Relaxed structures from a DFT study of an O vacancy near the interface of amorphous HfO2 on amorphous SiO2

They can include metastable forms and reference structures, such as a clean host or a free molecule. Learned potentials proposed many of the starting structures, and made any amorphous part.

A reaction's end (H2Hf40O149Si35, charge +2), relaxed in r2SCAN:
226
Lattice="11 0 0 0 11 0 0 0 24.3671" pbc="T T T"
O 7.032 3.69 0.092
Hf 8.038 7.359 0.124
Si 7.998 2.379 0.183
Hf 3.297 10.745 0.236
O 0.799 8.686 0.535
O 1.195 3.279 0.575
O 7.033 1.257 0.944
Hf 4.341 7.591 0.901
O 9.311 2.811 1.088
Hf 10.612 4.633 1.14
O 6.25 8.02 1.238
O 1.606 0.252 1.3
Hf 10.803 10.328 1.304
O 9.047 8.719 1.395
O 8.726 5.839 1.483
Hf 7.263 10.074 1.471
O 3.981 0.874 1.879
O 3.4 9.255 1.904
O 9.045 0.139 1.985
Hf 2.233 2.103 2.05
O 0.665 5.886 2.301
O 4.202 3.368 2.505
O 3.452 6.69 2.486
Hf 5.673 1.942 2.654
O 5.822 10.77 2.929
O 0.203 1.512 2.968
O 7.383 3.017 2.979
O 0.215 9.124 2.99
Hf 9.25 1.889 3.084
O 9.826 4.142 3.239
Hf 7.907 4.973 3.17
Hf 1.648 7.64 3.209
O 7.547 9.134 3.302
O 1.616 3.521 3.419
Hf 9.345 8.286 3.4
Hf 3.726 10.452 3.508
Hf 3.997 5.06 3.645
O 5.974 5.498 3.623
O 2.573 1.019 3.935
Hf 0.399 4.998 4.332
O 8.338 6.665 4.326
O 8.168 0.596 4.356
O 10.92 7.106 4.413
O 2.769 8.743 4.507
O 5.401 1.67 4.614
O 2.203 5.984 4.626
Hf 6.669 10.111 4.827
Hf 1.113 1.987 4.943
O 9.986 2.321 5.181
O 3.916 3.879 5.342
O 9.265 9.103 5.313
O 4.673 10.2 5.266
O 7.622 4.42 5.45
O 6.136 8.192 5.458
Hf 6.555 6.228 5.641
O 4.487 6.293 5.585
O 0.294 0.167 5.669
O 1.287 3.854 5.849
Hf 9.213 0.349 6.047
O 10.182 5.294 6.035
Hf 4.13 8.353 6.129
Hf 9.824 7.305 6.202
Hf 4.463 2.17 6.266
O 2.439 1.612 6.6
Hf 9.063 3.622 6.554
Hf 2.776 5.154 6.572
O 7.271 10.658 6.704
O 8.039 6.796 7.055
O 0.459 8.073 7.106
O 8.391 1.823 7.158
Hf 0.844 10.121 7.231
O 2.775 9.635 7.42
O 3.216 6.972 7.531
O 5.928 2.843 7.587
O 4.816 0.6 7.663
O 9.826 10.355 7.76
O 10.96 3.062 8.01
O 3.426 3.669 7.955
O 1.254 5.513 8.031
O 5.093 8.698 7.964
O 5.833 5.725 8.089
Hf 6.809 0.931 8.213
Hf 1.749 2.321 8.393
O 8.807 4.267 8.483
O 0.93 0.505 8.702
Hf 1.635 7.436 8.736
H 4.069 1.438 8.787
Hf 7.811 6.05 8.937
Hf 4.076 10.154 8.991
Hf 5.164 3.994 9.173
Hf 10.805 4.662 9.235
O 9.816 6.528 9.245
Hf 4.888 7.253 9.378
O 3.371 1.348 9.495
O 0.425 8.985 9.584
O 6.127 10.435 9.597
O 8.401 1.144 9.652
O 3.169 8.376 9.725
Hf 10.104 10.812 9.73
O 6.911 7.567 9.83
O 3.91 5.581 10.044
O 5.855 2.245 10.144
O 6.89 4.61 10.18
O 1.419 3.563 10.268
O 1.099 6.3 10.506
Hf 8.002 2.927 10.593
O 9.062 9.291 10.654
O 9.849 3.727 10.894
Hf 10.412 7.712 10.908
Hf 7.063 9.334 11.019
O 10.83 0.939 11.125
H 3.933 3.566 11.057
O 5.106 8.343 11.269
O 3.892 10.599 11.256
Hf 4.258 1.636 11.483
Hf 2.489 5.106 11.485
Hf 0.285 2.635 11.899
O 8.972 6.669 11.887
Si 4.173 9.296 12.214
O 7.305 10.91 12.15
O 2.421 1.965 12.324
O 7.871 2.444 12.451
O 0.36 7.927 12.576
O 5.457 1.603 12.975
O 1.026 4.396 12.962
O 3.483 5.88 12.986
O 7.254 8.22 12.982
O 2.921 8.679 13.009
Si 7.037 1.194 13.081
Si 8.395 7.066 13.327
O 5.213 9.748 13.399
Si 1.894 1.463 13.838
O 0.36 1.917 13.756
O 2.076 10.891 13.922
Si 0.058 7.662 14.136
O 9.664 4.195 14.239
O 7.711 5.868 14.153
Si 6.156 8.675 14.164
O 9.451 7.823 14.301
Si 0.247 4.619 14.44
Si 4.319 6.033 14.372
O 5.343 7.312 14.385
Si 2.32 9.378 14.371
O 7.478 0.902 14.593
O 5.07 4.607 14.586
O 0.456 6.199 14.655
O 2.83 2.212 14.886
O 0.953 8.739 14.926
Si 8.411 4.768 15.135
O 7.04 9.384 15.312
O 3.406 9.313 15.556
O 7.23 3.809 15.723
O 3.457 6.289 15.731
O 0.724 3.909 15.8
Si 7.684 10.841 15.779
Si 5.613 3.916 15.964
O 4.962 2.459 16.28
O 9.234 10.894 16.26
Si 3.407 2.022 16.392
O 9.15 5.45 16.393
O 0.31 1.464 16.836
O 3.076 0.528 16.873
Si 3.361 9.959 17.043
O 6.857 0.288 17.079
Si 0.9 2.976 17.114
O 5.076 4.844 17.197
Si 4.189 6.216 17.193
O 2.504 2.95 17.365
O 5.287 7.381 17.436
Si 10.026 0.671 17.458
O 4.771 9.876 17.736
Si 8.924 5.732 17.965
O 2.363 9.093 17.966
O 9.159 1.822 18.237
O 7.592 6.557 18.152
Si 6.177 10.391 18.22
O 3.075 6.488 18.334
O 0.157 3.506 18.456
O 10.178 6.577 18.505
Si 6.43 7.534 18.578
O 7.015 9.046 18.56
O 10.397 10.591 18.609
O 8.704 4.354 18.77
Si 2.588 7.888 19.038
Si 9.69 3.123 19.061
O 5.976 0.282 19.528
O 1.203 7.617 19.756
Si 10.661 7.242 19.885
O 5.902 7.115 20.056
Si 9.897 10.212 20.107
O 3.642 8.377 20.186
O 9.855 8.605 20.244
O 8.43 10.795 20.442
Si 7.025 0.536 20.708
O 9.684 2.886 20.68
O 7.206 2.124 20.823
O 10.463 6.165 21.091
Si 4.723 7.557 21.077
O 10.931 10.89 21.163
Si 8.373 2.876 21.638
O 3.942 6.286 21.707
O 7.832 4.345 22.034
O 6.346 10.994 22.064
O 5.406 8.504 22.234
Si 0.436 0.333 22.616
O 0.998 1.87 22.602
Si 10.669 6.577 22.643
O 1.046 7.496 22.597
O 5.204 4.22 22.672
O 2.596 4.115 22.787
Si 3.882 5.144 22.869
Si 6.125 9.733 23.009
O 1.739 10.284 22.965
O 8.56 2.06 23.053
Si 6.688 4.63 23.155
O 9.435 7.452 23.152
Si 1.966 2.812 23.515
Si 1.604 8.664 23.523
O 6.759 6.163 23.582
O 10.787 5.339 23.698
O 10.439 0.021 23.823
O 7.497 9.338 23.793
O 3.194 8.612 23.858
O 3.074 1.803 24.156
O 3.934 5.917 24.287
O 5.256 10.251 24.306

A reaction's end (H2Hf40O149Si35, charge +2), relaxed in r2SCAN:
226
Lattice="11 0 0 0 11 0 0 0 24.3671" pbc="T T T"
O 6.956 3.695 0.044
Si 7.931 2.39 0.123
Hf 7.99 7.373 0.072
Hf 3.232 10.779 0.188
O 0.677 8.716 0.438
O 1.122 3.279 0.54
O 6.987 1.273 0.913
Hf 4.293 7.633 0.862
O 9.259 2.825 0.995
Hf 10.571 4.67 1.093
O 1.554 0.277 1.236
O 6.21 8.042 1.195
Hf 10.753 10.353 1.237
O 9.006 8.737 1.346
O 8.687 5.866 1.421
Hf 7.238 10.096 1.446
O 3.95 0.894 1.816
O 9.015 0.171 1.947
O 3.311 9.26 1.898
Hf 2.206 2.127 1.996
O 0.659 5.905 2.242
O 4.203 3.401 2.452
O 3.459 6.734 2.478
Hf 5.657 1.973 2.585
O 0.191 1.598 2.899
O 7.362 3.059 2.928
O 0.213 9.161 2.916
O 5.795 10.781 2.884
Hf 9.234 1.943 3.017
Hf 7.879 5.027 3.13
O 9.81 4.176 3.16
Hf 1.675 7.707 3.19
Hf 9.35 8.318 3.348
O 7.545 9.171 3.277
O 1.651 3.56 3.385
Hf 3.711 10.477 3.473
Hf 4.001 5.085 3.619
O 5.965 5.544 3.608
O 2.548 1.038 3.849
O 8.165 0.657 4.316
Hf 0.415 5.034 4.252
O 8.363 6.7 4.267
O 10.958 7.153 4.344
O 5.417 1.668 4.548
O 2.722 8.803 4.528
O 2.211 6.001 4.611
Hf 6.668 10.158 4.784
Hf 1.125 2.049 4.877
O 9.994 2.398 5.126
O 4.671 10.215 5.224
O 3.935 3.898 5.308
O 9.316 9.14 5.253
O 7.593 4.464 5.399
O 0.281 0.233 5.516
O 6.17 8.238 5.452
O 4.477 6.348 5.563
Hf 6.554 6.274 5.673
O 1.276 3.862 5.847
O 10.191 5.325 5.894
Hf 9.235 0.423 5.991
Hf 9.877 7.347 6.127
Hf 4.535 2.175 6.22
Hf 4.173 8.391 6.154
O 2.502 1.543 6.472
Hf 9.047 3.711 6.46
Hf 2.787 5.175 6.549
O 7.326 10.712 6.653
O 8.13 6.874 6.995
Hf 0.884 10.169 7.034
O 0.472 8.152 7.069
O 8.514 1.88 7.174
O 2.759 9.559 7.441
O 6.059 2.811 7.473
O 4.864 0.603 7.588
O 3.35 6.932 7.621
O 9.901 10.406 7.694
O 3.52 3.668 7.882
O 6.007 5.757 7.883
O 5.122 8.778 7.935
O 1.258 5.652 7.961
Hf 6.855 0.951 8.15
Hf 2.055 2.148 8.334
O 9.131 4.442 8.332
O 0.353 3.058 8.452
O 1.026 0.416 8.571
Hf 1.713 7.603 8.666
Hf 7.936 6.116 8.875
Hf 5.319 4.083 9.009
Hf 4.115 10.303 8.972
Hf 0.011 4.767 9.315
O 9.886 6.694 9.258
Hf 4.896 7.273 9.354
O 3.332 1.324 9.625
O 6.161 10.513 9.586
O 8.401 1.169 9.657
O 6.947 7.609 9.741
O 3.239 8.446 9.746
O 0.459 9.076 9.684
Hf 10.24 10.861 9.663
O 7.114 4.586 9.978
O 4.278 5.477 10.029
O 5.758 2.451 10.243
O 1.139 6.558 10.381
Hf 8.054 2.901 10.65
O 9.128 9.369 10.668
O 1.474 4.072 10.833
Hf 10.427 7.749 10.871
Hf 7.104 9.351 10.949
O 10.958 1.098 10.996
O 9.854 3.767 10.951
O 5.172 8.34 11.264
O 4.013 10.617 11.286
Hf 4.229 1.633 11.457
O 8.905 6.661 11.711
H 4.502 4.015 11.893
Hf 0.34 2.729 11.957
Hf 1.895 5.657 12.096
Si 4.215 9.277 12.186
O 7.28 10.819 12.227
O 2.462 2.058 12.402
O 7.832 2.388 12.492
H 4.599 3.728 12.586
O 0.494 7.091 12.668
O 2.83 8.71 12.819
O 7.197 8.123 12.925
O 5.418 1.491 12.997
Si 6.996 1.134 13.118
Si 8.327 6.952 13.167
O 3.389 6.031 13.312
O 0.864 4.451 13.391
O 5.143 9.627 13.49
O 0.369 1.897 13.783
Si 1.913 1.486 13.874
O 2.139 10.912 13.904
O 7.717 5.702 13.975
O 9.44 7.712 14.084
Si 0.016 7.44 14.216
Si 6.198 8.612 14.172
Si 2.249 9.361 14.217
O 7.458 0.897 14.639
Si 4.336 6.065 14.623
O 5.453 7.252 14.585
O 0.798 8.776 14.599
O 9.619 4.162 14.778
O 4.999 4.584 14.756
Si 0.178 4.592 14.904
O 2.799 2.19 14.997
O 0.342 6.196 15.171
O 7.171 9.335 15.231
Si 8.258 4.885 15.285
O 3.23 9.088 15.449
Si 7.777 10.782 15.744
O 7.167 3.85 15.876
O 3.553 6.31 16.024
Si 5.56 3.818 16.092
O 9.35 10.849 16.144
O 0.798 3.846 16.166
O 5.033 2.298 16.266
Si 3.489 1.854 16.425
O 8.634 5.957 16.441
O 3.253 0.321 16.792
O 0.444 1.292 16.908
Si 3.464 9.744 16.908
O 7.029 0.104 17.128
Si 1.048 2.754 17.346
O 4.979 9.536 17.343
Si 10.084 0.548 17.423
O 4.949 4.58 17.396
O 2.651 2.685 17.533
Si 4.286 6.065 17.46
O 5.58 7.005 17.668
Si 8.962 5.791 18.019
O 2.519 9.005 17.972
Si 6.228 10.145 18.128
O 9.223 1.701 18.192
O 9.011 4.231 18.355
O 10.306 6.588 18.412
O 3.213 6.457 18.6
O 7.084 8.868 18.637
O 10.338 10.427 18.562
O 0.349 3.165 18.743
O 7.807 6.376 18.942
Si 6.565 7.357 18.895
Si 9.757 2.99 19.027
Si 2.647 7.894 19.145
O 5.843 0.043 19.406
Si 10.682 7.239 19.846
O 1.208 7.691 19.765
Si 9.807 10.152 20.073
O 5.861 7.125 20.321
O 3.635 8.47 20.31
O 9.811 8.549 20.251
O 8.323 10.725 20.364
Si 6.878 0.409 20.589
O 9.48 2.877 20.619
O 7.029 2.006 20.701
O 10.472 6.134 21.024
O 10.81 10.911 21.103
Si 4.626 7.578 21.237
Si 8.154 2.807 21.542
O 3.766 6.316 21.755
O 7.61 4.277 21.916
O 6.196 10.888 21.953
O 0.908 1.891 22.536
O 0.986 7.518 22.535
O 5.293 8.438 22.455
Si 0.346 0.354 22.55
Si 10.623 6.579 22.58
O 5.067 4.243 22.689
O 2.47 4.144 22.769
Si 3.748 5.161 22.899
O 1.654 10.311 22.883
O 8.386 2.025 22.968
Si 6.058 9.739 23.041
Si 6.573 4.627 23.117
O 9.361 7.432 23.065
Si 1.866 2.818 23.471
O 6.713 6.155 23.543
Si 1.519 8.701 23.457
O 10.748 5.355 23.643
O 10.357 0.064 23.766
O 3.099 8.665 23.846
O 7.466 9.387 23.767
O 3.002 1.822 24.085
O 3.831 5.937 24.312
O 5.212 10.302 24.326

A reaction's end (H2Hf40O149Si35, charge +2), relaxed in HSE06:
226
Lattice="11 0 0 0 11 0 0 0 24.3671" pbc="T T T"
O 7.016 3.67 0.081
Hf 8.031 7.351 0.081
Si 7.977 2.363 0.171
Hf 3.271 10.74 0.242
O 0.743 8.656 0.427
O 1.162 3.253 0.553
Hf 4.33 7.584 0.873
O 7.035 1.252 0.964
O 9.299 2.808 1.051
Hf 10.614 4.652 1.109
O 6.242 8.017 1.187
Hf 10.779 10.262 1.202
O 1.565 0.226 1.286
O 9.047 8.705 1.357
O 8.723 5.844 1.468
Hf 7.274 10.075 1.451
O 9.077 0.133 1.943
O 3.956 0.862 1.891
O 3.372 9.231 1.914
Hf 2.199 2.078 2.052
O 0.674 5.884 2.279
O 4.248 3.367 2.506
O 3.484 6.676 2.476
Hf 5.678 1.931 2.687
O 0.236 9.091 2.914
O 5.828 10.758 2.914
O 0.234 1.571 2.986
Hf 9.274 1.893 3.037
O 7.395 3.012 2.988
O 9.842 4.141 3.201
Hf 7.921 4.97 3.16
Hf 1.708 7.654 3.222
O 7.571 9.108 3.259
O 1.679 3.538 3.405
Hf 9.385 8.27 3.373
Hf 3.717 10.439 3.516
Hf 4.021 5.037 3.642
O 6 5.495 3.65
O 2.572 1.01 3.957
O 8.196 0.59 4.309
Hf 0.43 5.008 4.283
O 8.364 6.659 4.31
O 10.964 7.119 4.399
O 2.776 8.749 4.534
O 5.378 1.654 4.645
O 2.238 5.992 4.608
Hf 6.702 10.078 4.771
Hf 1.136 2.016 4.964
O 10.012 2.331 5.164
O 4.713 10.151 5.226
O 9.307 9.093 5.274
O 3.952 3.889 5.358
O 7.639 4.421 5.476
O 6.189 8.193 5.489
Hf 6.594 6.237 5.646
O 4.511 6.324 5.612
O 0.316 0.2 5.703
O 1.307 3.88 5.815
Hf 9.245 0.369 5.992
O 10.204 5.302 5.962
Hf 9.87 7.312 6.189
Hf 4.195 8.375 6.193
Hf 4.442 2.149 6.316
Hf 9.114 3.646 6.531
Hf 2.798 5.196 6.543
O 7.361 10.587 6.629
O 2.441 1.607 6.666
O 8.382 1.838 7.077
O 8.105 6.766 7.067
O 0.437 8.192 7.114
Hf 0.85 10.213 7.304
O 2.73 9.585 7.51
O 4.84 0.505 7.551
O 3.336 6.944 7.64
O 5.927 2.742 7.693
O 9.822 10.461 7.802
O 3.463 3.735 7.943
O 1.252 5.677 7.897
O 5.1 8.762 7.996
Hf 6.812 0.817 8.072
O 0.147 3.09 8.111
O 5.901 5.78 8.099
Hf 1.921 2.299 8.538
O 9.009 4.311 8.453
Hf 1.689 7.572 8.697
O 0.93 0.527 8.856
Hf 7.893 6.064 8.981
Hf 4.061 10.339 9.047
Hf 5.226 4.104 9.056
Hf 10.981 4.769 9.199
O 9.869 6.612 9.231
Hf 4.874 7.325 9.394
O 8.257 1.105 9.535
O 3.392 1.355 9.626
O 0.429 9.068 9.633
O 6.09 10.512 9.614
Hf 10.076 10.892 9.736
O 6.91 7.587 9.819
O 3.195 8.436 9.777
O 7.094 4.427 10.008
O 4.05 5.521 10.198
O 1.539 3.645 10.346
O 1.158 6.373 10.396
Hf 8.446 2.89 10.492
O 5.394 2.732 10.602
O 9.092 9.358 10.687
Hf 10.447 7.728 10.898
O 10.233 1.466 10.98
O 10 4.064 10.962
Hf 7.061 9.357 11.007
H 5.961 3.065 11.318
O 5.109 8.373 11.321
O 3.877 10.605 11.303
Hf 3.917 1.649 11.607
Hf 2.543 5.287 11.631
O 8.889 6.735 11.755
Hf 0.333 2.808 11.927
H 3.491 3.639 11.992
O 7.281 10.912 12.147
O 7.652 2.497 12.222
Si 4.158 9.325 12.258
O 2.053 1.627 12.389
O 0.409 7.608 12.606
O 5.337 1.534 12.94
O 7.228 8.24 12.947
Si 6.934 1.234 12.992
O 2.822 8.855 13.018
O 1.014 4.439 13.065
O 3.445 6.138 13.13
Si 8.341 7.047 13.223
O 5.182 9.76 13.453
O 0.129 2.096 13.811
Si 1.513 1.307 13.946
O 7.65 5.823 13.998
O 1.314 10.74 14.008
Si 0.02 7.466 14.166
O 9.423 7.74 14.206
Si 6.198 8.737 14.164
O 9.568 4.175 14.347
Si 2.091 9.388 14.38
O 7.478 1.024 14.499
Si 0.164 4.504 14.537
Si 4.327 6.172 14.487
O 5.411 7.391 14.515
O 4.997 4.702 14.607
O 0.33 6.064 14.845
O 2.656 1.822 14.932
O 0.934 8.478 14.995
Si 8.292 4.831 15.123
O 7.145 9.481 15.22
O 3.209 9.597 15.498
O 7.146 3.831 15.686
Si 7.733 10.953 15.673
O 0.629 3.805 15.898
Si 5.537 3.906 15.923
O 3.532 6.412 15.883
O 4.894 2.431 16.076
O 9.287 10.977 16.138
Si 3.392 1.938 16.385
O 8.848 5.679 16.376
O 0.409 1.359 16.887
O 6.927 0.313 17.017
Si 3.426 9.977 17.046
O 3.262 0.561 17.188
Si 0.936 2.888 17.185
O 5.006 4.713 17.233
O 2.544 2.958 17.304
Si 4.295 6.176 17.308
Si 10.063 0.608 17.423
O 4.941 9.685 17.406
O 5.544 7.17 17.519
Si 8.964 5.724 17.982
O 2.504 9.088 18.01
Si 6.242 10.313 18.068
O 9.217 1.74 18.227
O 10.322 6.464 18.429
O 3.24 6.516 18.477
O 7.121 9.017 18.476
O 10.356 10.471 18.532
O 0.253 3.35 18.574
O 8.809 4.248 18.586
O 7.793 6.532 18.665
Si 6.566 7.514 18.713
Si 9.729 3.036 19.056
Si 2.657 7.905 19.108
O 5.948 0.152 19.403
O 1.232 7.614 19.717
Si 10.705 7.183 19.822
Si 9.876 10.134 20.047
O 5.915 7.266 20.168
O 9.868 8.529 20.177
O 3.616 8.428 20.319
O 8.404 10.704 20.39
Si 6.974 0.414 20.61
O 9.602 2.838 20.666
O 7.147 2 20.77
O 10.492 6.129 21.046
O 10.907 10.854 21.088
Si 4.696 7.568 21.167
Si 8.278 2.786 21.6
O 3.93 6.244 21.691
O 6.265 10.856 21.942
O 7.731 4.254 21.973
O 5.348 8.415 22.407
Si 0.429 0.309 22.537
O 1.046 7.492 22.524
O 0.995 1.845 22.551
Si 10.669 6.573 22.593
O 5.161 4.187 22.697
O 2.567 4.091 22.784
Si 3.848 5.119 22.866
O 1.731 10.273 22.899
O 8.477 2.006 23.031
Si 6.094 9.712 23.026
Si 6.655 4.588 23.14
O 9.418 7.432 23.091
Si 1.935 2.783 23.499
Si 1.591 8.662 23.451
O 6.78 6.115 23.558
O 10.43 0.006 23.741
O 10.791 5.359 23.672
O 7.49 9.357 23.782
O 3.159 8.628 23.867
O 3.036 1.781 24.157
O 3.901 5.918 24.266
O 5.244 10.294 24.3

A reaction's end (H2Hf40O149Si35, charge +2), relaxed in HSE06:
226
Lattice="11 0 0 0 11 0 0 0 24.3671" pbc="T T T"
O 6.95 3.678 0.039
Si 7.93 2.383 0.12
Hf 7.994 7.362 0.065
Hf 3.24 10.769 0.181
O 0.674 8.711 0.407
O 1.119 3.267 0.525
Hf 4.3 7.624 0.846
O 6.995 1.266 0.914
O 9.257 2.823 0.986
Hf 10.572 4.666 1.08
O 1.563 0.258 1.229
O 6.215 8.038 1.179
Hf 10.76 10.336 1.214
O 9.004 8.729 1.335
O 8.697 5.86 1.422
Hf 7.246 10.086 1.438
O 3.954 0.889 1.809
O 9.028 0.16 1.929
O 3.336 9.256 1.877
Hf 2.203 2.109 1.985
O 0.669 5.885 2.234
O 4.219 3.4 2.456
O 3.467 6.725 2.463
Hf 5.66 1.967 2.581
O 0.196 1.584 2.891
O 7.37 3.05 2.923
O 0.222 9.134 2.886
O 5.802 10.774 2.873
Hf 9.242 1.93 3
O 9.82 4.161 3.145
Hf 7.892 5.013 3.134
Hf 1.684 7.685 3.183
Hf 9.359 8.313 3.338
O 7.557 9.17 3.269
O 1.653 3.537 3.377
Hf 3.716 10.467 3.458
Hf 4.02 5.085 3.616
O 5.982 5.547 3.606
O 2.549 1.024 3.833
Hf 0.43 5.015 4.231
O 8.179 0.645 4.301
O 8.377 6.699 4.259
O 10.971 7.138 4.325
O 5.416 1.654 4.539
O 2.734 8.791 4.505
O 2.224 5.985 4.596
Hf 6.67 10.153 4.769
Hf 1.134 2.034 4.866
O 10.003 2.385 5.115
O 9.348 9.126 5.24
O 4.675 10.197 5.204
O 3.952 3.899 5.304
O 7.608 4.467 5.38
O 6.174 8.235 5.447
O 0.292 0.228 5.526
O 4.487 6.345 5.551
Hf 6.566 6.277 5.66
O 1.286 3.852 5.834
O 10.203 5.309 5.864
Hf 9.244 0.418 5.979
Hf 9.889 7.326 6.103
Hf 4.176 8.383 6.143
Hf 4.544 2.171 6.213
Hf 9.056 3.703 6.44
O 2.52 1.544 6.455
Hf 2.793 5.161 6.542
O 7.34 10.708 6.63
O 8.148 6.862 6.981
Hf 0.874 10.145 7.038
O 0.472 8.13 7.068
O 8.522 1.875 7.157
O 2.755 9.541 7.436
O 6.07 2.792 7.469
O 4.873 0.594 7.579
O 3.355 6.922 7.606
O 9.904 10.409 7.689
O 3.536 3.653 7.871
O 6.024 5.75 7.869
O 5.123 8.768 7.924
O 1.274 5.644 7.97
Hf 6.865 0.934 8.134
Hf 2.075 2.125 8.324
O 9.166 4.448 8.3
O 0.396 3.052 8.48
O 1.035 0.403 8.562
Hf 1.726 7.593 8.664
Hf 7.949 6.101 8.855
Hf 5.336 4.072 8.997
Hf 4.126 10.288 8.961
Hf 0.025 4.762 9.321
O 9.886 6.672 9.283
Hf 4.913 7.261 9.339
O 8.401 1.162 9.642
O 3.345 1.309 9.622
O 6.169 10.499 9.572
O 6.959 7.592 9.732
O 3.256 8.432 9.736
O 0.461 9.066 9.667
Hf 10.25 10.857 9.659
O 7.141 4.56 9.944
O 4.312 5.467 10.008
O 5.757 2.455 10.251
O 1.144 6.562 10.392
Hf 8.055 2.879 10.649
O 9.136 9.367 10.658
O 9.854 3.745 10.939
O 1.466 4.088 10.863
Hf 10.431 7.75 10.871
Hf 7.11 9.336 10.938
O 10.957 1.091 10.994
O 5.184 8.334 11.256
O 4.021 10.602 11.278
Hf 4.237 1.618 11.456
O 8.923 6.673 11.737
H 4.522 4.008 11.902
Hf 0.342 2.72 11.957
Hf 1.875 5.661 12.121
Si 4.223 9.265 12.178
O 7.283 10.805 12.212
O 2.469 2.054 12.404
O 7.843 2.365 12.489
H 4.61 3.72 12.596
O 0.486 7.102 12.678
O 2.843 8.702 12.823
O 7.204 8.119 12.929
O 5.431 1.476 12.987
Si 7.004 1.115 13.107
Si 8.337 6.959 13.186
O 3.387 6.016 13.315
O 0.84 4.449 13.401
O 5.147 9.615 13.482
O 0.374 1.886 13.777
Si 1.915 1.477 13.87
O 2.137 10.904 13.881
O 7.729 5.708 13.988
O 9.441 7.723 14.106
Si 0.014 7.447 14.228
Si 6.199 8.604 14.168
Si 2.257 9.361 14.215
O 7.467 0.873 14.626
Si 4.337 6.059 14.621
O 5.452 7.245 14.573
O 0.811 8.773 14.605
O 9.612 4.158 14.799
O 4.996 4.581 14.759
Si 0.167 4.594 14.913
O 2.791 2.165 15.005
O 0.336 6.197 15.172
O 7.167 9.324 15.23
Si 8.252 4.883 15.297
O 3.23 9.11 15.454
Si 7.779 10.768 15.738
O 7.157 3.852 15.879
O 3.559 6.312 16.02
Si 5.553 3.818 16.096
O 9.348 10.845 16.146
O 0.795 3.85 16.168
O 5.018 2.304 16.273
Si 3.478 1.853 16.437
O 8.627 5.949 16.454
O 3.247 0.326 16.824
O 0.434 1.301 16.906
Si 3.46 9.751 16.918
O 7.026 0.096 17.114
Si 1.038 2.759 17.346
O 4.973 9.539 17.346
Si 10.08 0.552 17.419
O 4.945 4.582 17.396
O 2.639 2.69 17.535
Si 4.286 6.065 17.456
O 5.577 7.002 17.668
Si 8.954 5.786 18.03
O 2.521 9.002 17.976
Si 6.227 10.145 18.119
O 9.22 1.704 18.186
O 8.997 4.23 18.372
O 10.297 6.581 18.415
O 3.213 6.455 18.591
O 7.076 8.867 18.63
O 10.344 10.436 18.556
O 0.337 3.168 18.74
O 7.801 6.38 18.945
Si 6.561 7.359 18.891
Si 9.748 2.987 19.028
Si 2.646 7.887 19.142
O 5.855 0.049 19.393
O 1.207 7.677 19.75
Si 10.682 7.236 19.842
Si 9.817 10.153 20.064
O 9.823 8.553 20.239
O 5.858 7.131 20.314
O 3.626 8.455 20.314
O 8.334 10.723 20.353
Si 6.887 0.397 20.58
O 9.473 2.865 20.617
O 7.029 1.99 20.709
O 10.472 6.137 21.021
O 10.822 10.907 21.093
Si 4.623 7.567 21.232
Si 8.152 2.794 21.544
O 3.776 6.297 21.741
O 7.609 4.262 21.916
O 6.203 10.853 21.929
Si 0.366 0.349 22.534
O 0.933 1.882 22.518
O 0.987 7.519 22.517
O 5.29 8.42 22.454
Si 10.626 6.58 22.574
O 5.071 4.231 22.683
O 2.482 4.13 22.765
Si 3.756 5.149 22.89
O 1.669 10.304 22.866
O 8.385 2.017 22.968
Si 6.061 9.721 23.029
Si 6.574 4.612 23.114
O 9.363 7.425 23.058
Si 1.524 8.699 23.436
Si 1.873 2.809 23.465
O 6.722 6.134 23.546
O 10.756 5.362 23.637
O 10.38 0.065 23.749
O 3.097 8.659 23.841
O 7.465 9.373 23.758
O 2.999 1.816 24.094
O 3.837 5.931 24.295
O 5.215 10.3 24.301
